Relaxed surfaces of In8AsSb7 (F-43m)

Miller indices refer to the conventional cell with roughly a = 13.0 Å. A slab's termination, or an adsorbate's site, needn't be the most stable one. Unless it was free, the lattice is the bulk crystal's, which may come from another functional.

A (110) slab (3 As, 24 In and 21 Sb atoms), relaxed in r2SCAN with the first 16 atoms held:
48
Lattice="9.1964 0 0 0 13.0057 0 0 0 25.9194" pbc="T T F"
Sb 4.598 0 11.768
In 2.293 1.63 11.768
In 6.903 1.63 11.768
Sb 0 6.51 11.768
As 4.598 6.503 11.768
In 2.383 8.069 11.768
In 6.813 8.069 11.768
Sb 0 12.998 11.768
In 4.598 4.936 13.983
Sb 2.304 3.251 14.072
Sb 6.892 3.251 14.072
In 0 4.873 14.062
Sb 2.294 9.754 14.062
Sb 6.902 9.754 14.062
In 4.598 11.376 14.073
In 0 11.439 14.151
Sb 0 6.274 6.824
Sb 4.598 6.25 6.907
Sb 4.598 12.807 6.863
As 0 12.865 7.135
In 2.294 7.664 7.647
In 6.903 7.664 7.647
In 2.245 1.129 7.74
In 6.951 1.129 7.74
In 0 4.965 9.366
In 0 11.434 9.385
In 4.598 11.45 9.366
Sb 2.309 3.326 9.5
Sb 6.888 3.326 9.5
In 4.598 5.026 9.488
Sb 2.311 9.776 9.483
Sb 6.885 9.776 9.483
As 0 0.076 16.274
Sb 4.598 0.062 16.332
Sb 4.598 6.544 16.339
In 2.212 1.628 16.438
In 6.985 1.628 16.438
Sb 0 6.556 16.355
In 2.302 8.22 16.479
In 6.895 8.22 16.479
In 0 11.098 18.011
In 4.598 4.33 18.088
In 0 4.404 18.145
In 4.598 10.945 18.146
Sb 2.24 9.661 18.943
Sb 6.957 9.661 18.943
Sb 2.277 2.976 18.95
Sb 6.919 2.976 18.95

A (110) slab (6 As, 48 In and 42 Sb atoms), relaxed in r2SCAN with the first 48 atoms held:
96
Lattice="13.0057 0 0 0 18.3928 0 0 0 28.1346" pbc="T T F"
In 4.873 0 11.846
Sb 9.754 2.294 11.847
In 4.936 4.598 11.768
Sb 9.754 6.902 11.847
In 4.873 9.196 11.846
Sb 9.754 11.49 11.847
In 4.936 13.795 11.768
Sb 9.754 16.099 11.847
In 11.439 0 11.936
Sb 3.251 2.304 11.857
In 11.376 4.598 11.858
Sb 3.251 6.892 11.857
In 11.439 9.196 11.936
Sb 3.251 11.501 11.857
In 11.376 13.795 11.858
Sb 3.251 16.089 11.857
As 0 0 14.151
Sb 6.503 0 14.151
In 1.566 2.215 14.151
In 8.133 2.305 14.151
Sb 0.007 4.598 14.151
Sb 6.496 4.598 14.151
In 8.133 6.892 14.151
In 1.566 6.981 14.151
As 0 9.196 14.151
Sb 6.503 9.196 14.151
In 1.566 11.412 14.151
In 8.133 11.501 14.151
Sb 0.007 13.795 14.151
Sb 6.496 13.795 14.151
In 8.133 16.088 14.151
In 1.566 16.178 14.151
In 11.439 0 16.366
Sb 3.251 2.304 16.445
In 11.376 4.598 16.445
Sb 3.251 6.892 16.445
In 11.439 9.196 16.366
Sb 3.251 11.501 16.445
In 11.376 13.795 16.445
Sb 3.251 16.089 16.445
In 4.873 0 16.456
Sb 9.754 2.294 16.455
In 4.936 4.598 16.534
Sb 9.754 6.902 16.455
In 4.873 9.196 16.456
Sb 9.754 11.49 16.455
In 4.936 13.795 16.534
Sb 9.754 16.099 16.455
Sb 9.625 2.234 7.02
Sb 3.114 2.353 7.013
Sb 3.168 6.849 7.001
Sb 9.459 7.028 6.987
Sb 3.216 11.584 7.005
Sb 9.548 11.81 7.007
Sb 3.128 16.031 7.023
In 10.788 4.638 7.718
Sb 10.575 17.031 7.668
In 4.405 -0.002 7.802
In 4.459 9.203 7.8
In 10.814 9.384 7.821
In 10.962 14.152 7.86
In 4.566 4.592 7.958
In 4.626 13.842 7.964
In 1.555 2.199 9.404
In 8.203 2.437 9.401
In 1.687 6.845 9.441
In 1.737 11.436 9.433
In 8.309 16.229 9.439
Sb 12.731 18.183 9.416
Sb 12.983 4.578 9.524
In 8.104 6.862 9.481
In 8.13 11.703 9.474
In 1.659 16.092 9.487
Sb 6.567 0.083 9.572
Sb 0.031 9.173 9.574
Sb 6.588 9.278 9.605
Sb 0.108 13.735 9.619
As 6.667 13.961 9.64
As 6.585 4.623 9.663
In 1.098 2.288 18.239
In 7.552 2.283 18.235
In 7.618 6.899 18.208
In 1.097 11.511 18.24
In 7.545 11.63 18.207
In 1.098 16.077 18.233
In 7.567 16.057 18.212
In 1.153 6.883 18.359
As 6.331 4.676 18.827
As 6.267 13.835 18.849
Sb 12.701 4.582 19.017
Sb 6.218 9.182 19.03
Sb 12.699 9.198 18.959
Sb 12.686 13.794 19.016
Sb 6.148 18.366 19.043
Sb 12.685 18.382 18.952
In 4.219 6.634 19.672

A (111) slab (2 As, 16 In and 14 Sb atoms), relaxed in r2SCAN with the first 12 atoms held:
32
Lattice="9.1964 0 0 -4.5982 7.9643 0 0 0 29.2572" pbc="T T F"
As 0 0 11.865
Sb 4.598 0.006 11.861
Sb 2.304 3.979 11.861
Sb 6.892 3.979 11.861
In 0 0 14.578
In -2.293 3.985 14.679
In 2.293 3.985 14.679
In 0 7.958 14.679
Sb 0 2.649 15.624
Sb 4.598 2.655 15.62
Sb -2.304 6.64 15.624
Sb 2.304 6.64 15.624
In 0 2.433 7.967
Sb 0 5.305 8.031
In -2.486 6.741 7.966
In 2.486 6.741 7.966
Sb 2.625 1.51 8.06
Sb 6.571 1.51 8.06
Sb 4.598 4.93 8.069
In 2.212 1.278 10.918
In 6.985 1.278 10.918
In 0 5.309 10.913
In 4.598 5.411 10.925
In 4.598 2.779 18.435
In -2.441 6.506 18.432
In 2.441 6.506 18.432
In 0 2.814 18.665
As 0 5.508 19.196
Sb 2.368 1.255 19.395
Sb 6.828 1.255 19.395
Sb 4.598 5.257 19.791
In 0 7.821 20.746

A (311) slab (3 As, 24 In and 21 Sb atoms), relaxed in r2SCAN with the first 16 atoms held:
48
Lattice="9.1964 0 0 -4.5982 15.2505 0 0 0 24.6418" pbc="T T F"
Sb 0 4.156 11.1
Sb 4.598 4.159 11.094
Sb -2.304 11.78 11.091
Sb 2.304 11.78 11.091
In 0 1.336 11.494
In 4.598 1.38 11.585
In -2.215 8.986 11.637
In 2.215 8.986 11.637
Sb 4.598 8.322 13.048
Sb 2.294 0.698 13.056
Sb 6.902 0.698 13.056
As 0 8.318 13.054
In 0 5.647 13.527
In -2.293 13.173 13.541
In 2.293 13.173 13.541
In 4.598 5.549 13.55
Sb -0.857 11.262 6.948
Sb 1.454 3.493 6.981
Sb 7.757 3.463 6.959
Sb 5.435 11.25 6.954
In -0.142 8.831 8.113
In 7.133 1.043 8.201
In 2.077 1.071 8.221
In 4.734 8.839 8.192
Sb 4.604 0.002 9.044
Sb 2.278 7.673 9.038
Sb 6.915 7.414 9.214
As 4.604 15.045 9.256
In 6.94 4.558 9.51
In 2.245 4.732 9.495
In 4.642 12.328 9.523
In -0.048 12.362 9.517
Sb 6.928 4.76 14.977
Sb 2.271 4.875 15.002
Sb 0.027 12.322 14.965
Sb 4.585 12.459 15.006
In 0.011 9.442 15.516
In 2.335 2.099 15.641
In 4.623 9.688 15.639
In 6.825 1.917 15.663
In -0.799 14.392 16.687
In 6.071 6.696 16.832
In -3.663 14.387 16.849
In 3.222 6.746 16.904
As 4.58 1.578 17.042
Sb -2.223 9.275 17.236
Sb 2.258 9.311 17.232
Sb -0.028 1.691 17.28

A (331) slab (4 As, 32 In and 28 Sb atoms), relaxed in r2SCAN with the first 25 atoms held:
64
Lattice="9.1964 0 0 4.5982 20.0431 0 0 0 25.1619" pbc="T T F"
In 4.598 5.351 10.223
Sb 2.304 3.691 10.523
Sb 6.892 3.691 10.523
Sb 4.598 13.714 10.528
Sb 9.196 13.707 10.529
In 4.598 19.027 11.551
In 9.196 18.983 11.642
In 2.383 8.909 11.66
In 6.813 8.909 11.66
As 4.598 7.384 12.019
Sb 9.196 7.391 12.018
Sb 6.892 17.407 12.024
Sb 11.501 17.407 12.024
In 2.293 2.641 13.137
In 6.903 2.641 13.137
In 4.598 12.656 13.145
In 9.196 12.736 13.206
Sb 9.196 1.048 13.513
Sb 4.598 1.055 13.511
Sb 6.902 11.075 13.506
Sb 11.49 11.075 13.506
In 4.598 6.368 14.535
In 9.196 6.324 14.626
In 6.981 16.293 14.644
In 11.412 16.293 14.644
Sb 9.196 5.801 7.197
Sb 6.827 15.986 7.217
Sb 11.566 15.986 7.217
Sb 4.598 5.778 7.338
In 2.3 7.311 7.595
In 6.897 7.311 7.595
In 9.196 17.383 7.62
In 4.598 17.596 7.746
Sb 2.319 9.829 8.847
Sb 6.877 9.829 8.847
Sb 9.196 19.907 8.833
As 4.598 19.957 8.945
In 4.598 11.418 9.027
In 2.226 1.324 9.099
In 6.97 1.324 9.099
In 9.196 11.342 9.135
In 6.898 15.353 10.035
In 11.494 15.353 10.035
In 9.196 5.322 10.055
As 9.196 14.782 14.844
Sb 2.312 4.75 14.945
Sb 6.884 4.75 14.945
Sb 4.598 14.782 14.918
In 4.598 19.729 16.134
In 9.196 19.769 16.146
In 2.286 9.806 16.158
In 6.91 9.806 16.158
Sb 4.598 8.221 16.64
Sb 9.196 8.206 16.702
Sb 6.921 18.183 16.714
Sb 11.472 18.183 16.714
In 9.196 13.122 16.937
In 2.236 2.834 17.066
In 6.96 2.834 17.066
In 4.598 12.975 17.093
As 9.196 1.751 17.888
Sb 6.961 11.933 18.119
Sb 11.432 11.933 18.119
Sb 4.598 1.787 18.175
